Cubic Ta7Ge from first principles

Ta7Ge was modelled from V7Ge (Pm-3; itself a constructed crystal) by replacing V by Ta.

How was it computed?
We optimised the atoms and lattice with plane-wave r2SCAN in our DFT code, keeping the symmetry. For comparison we relaxed it with the hybrid HSE06 (our DFT code), PBEsol (our DFT code) and the machine-learned potential PET-OMat-S.

Computing times, on virtual CPUs of a shared AMD EPYC server
Method | k-points | One run
r2SCAN (our DFT code) | 8×8×8 | 50 s on 1 CPU
r2SCAN (VASP) | 8×8×8 | not given
PBEsol (our DFT code) | 8×8×8 | 32 s on 1 CPU
r2SCAN+rVV10 (our DFT code) | 8×8×8 | 31 s on 1 CPU
MS-PBEl (VASP) | 8×8×8 | not given
HSE06 (our DFT code) | 7×7×7 | 34 s on 8 CPUs
PET-OMat-S | n/a | under 1 s on 1 CPU
One run is the wall time to compute the 8-atom cell from scratch, at fixed geometry with those k-points, plus any analysis of its bands, orbitals and charges, which differs between methods.

HSE06 tends to make a metal's bands too wide and its moments too large, so a GGA is often nearer to measurement. The density of states is a broadened average over interpolated bands, and can be 20% or more from the value at the Fermi level itself.

What does the calculation predict?
Formation energy (eV/atom): r2SCAN gives −0.124, HSE06 gives −0.173, PBEsol gives −0.116, PET-OMat-S gives −0.064
Volume per atom (Å³): r2SCAN gives 17.76, HSE06 gives 17.81, PBEsol gives 17.41, PET-OMat-S gives 18.05
Bulk modulus (GPa): r2SCAN gives 199, HSE06 gives 201, PBEsol gives 203, PET-OMat-S gives 183
Density of states at E_F (states/eV per atom): r2SCAN gives 0.68, HSE06 gives 0.57, PBEsol gives 0.77
Shear modulus (GPa): r2SCAN gives 95, HSE06 gives 104, PBEsol gives 89, PET-OMat-S gives 65
Debye temperature from elasticity (K): r2SCAN gives 314, HSE06 gives 328, PBEsol gives 303, PET-OMat-S gives 261

It has no band gap in r2SCAN, and the states at the Fermi level are mainly Ta d. It has none in HSE06 either.

What is known of its stability?
At 0 K, PBEsol finds no imaginary vibration at the zone centre.

Where are the atoms?
The crystal is cubic (Pm-3). Its primitive cell in POSCAR format:
Ta7Ge
1.0
5.2179 0 0
0 5.2179 0
0 0 5.2179
Ta Ge
7 1
Direct
0 0 0
0.2471 0 0.5
0.7529 0 0.5
0.5 0.2471 0
0.5 0.7529 0
0 0.5 0.2471
0 0.5 0.7529
0.5 0.5 0.5